Relaxed structures from a DFT study of the gas-phase reaction MoCp2 + SiH3OH → MoH(OSiH3)Cp2; second reactant: a molecular model of a lone silanol, in its smallest model, surface modeled: silica

They can include metastable forms and fragments. Learned potentials proposed many of the starting structures.

A free molecule (10 C, 14 H, 1 Mo, 1 O and 1 Si atoms, singlet), relaxed in ωB97X-D3(BJ):
27
pbc="F F F"
Mo 0.132 -0.142 0.033
C 0.946 -1.375 1.699
H 1.742 -2.104 1.574
C -0.455 -1.642 1.586
H -0.923 -2.595 1.351
C -1.138 -0.432 1.939
H -2.215 -0.285 1.961
C -0.165 0.542 2.27
H -0.379 1.586 2.487
C 1.126 -0.005 2.106
H 2.069 0.505 2.295
C 0.278 -1.691 -1.575
H -0.254 -2.64 -1.543
C -0.17 -0.496 -2.228
H -1.127 -0.356 -2.727
C 0.856 0.473 -2.126
H 0.769 1.509 -2.446
C 1.939 -0.061 -1.393
H 2.873 0.448 -1.163
C 1.587 -1.419 -1.068
H 2.241 -2.139 -0.583
H -1.485 -0.15 -0.342
O -0.175 1.898 -0.071
Si -1.639 2.476 -0.419
H -2.687 2.082 0.578
H -1.601 3.97 -0.435
H -2.146 2.044 -1.762

The reactants' complex (10 C, 14 H, 1 Mo, 1 O and 1 Si atoms, triplet), relaxed in ωB97X-D3(BJ):
27
pbc="F F F"
Mo -0.739 0.193 0.332
C -1.332 2.35 0.701
H -2.24 2.637 1.229
C -0.037 2.205 1.282
H 0.203 2.307 2.34
C 0.882 1.875 0.253
H 1.949 1.697 0.387
C 0.173 1.812 -0.986
H 0.616 1.653 -1.969
C -1.206 2.11 -0.71
H -2.001 2.202 -1.449
C -2.253 -1.34 -0.253
H -3.06 -1.134 -0.956
C -2.316 -1.188 1.175
H -3.173 -0.841 1.75
C -1.075 -1.649 1.712
H -0.798 -1.655 2.766
C -0.252 -2.075 0.637
H 0.764 -2.459 0.725
C -0.968 -1.889 -0.583
H -0.621 -2.179 -1.574
O 1.889 -0.966 -1.891
H 1.086 -0.611 -1.469
Si 3.292 -0.796 -1.05
H 3.746 0.623 -1.001
H 3.155 -1.271 0.356
H 4.315 -1.607 -1.752
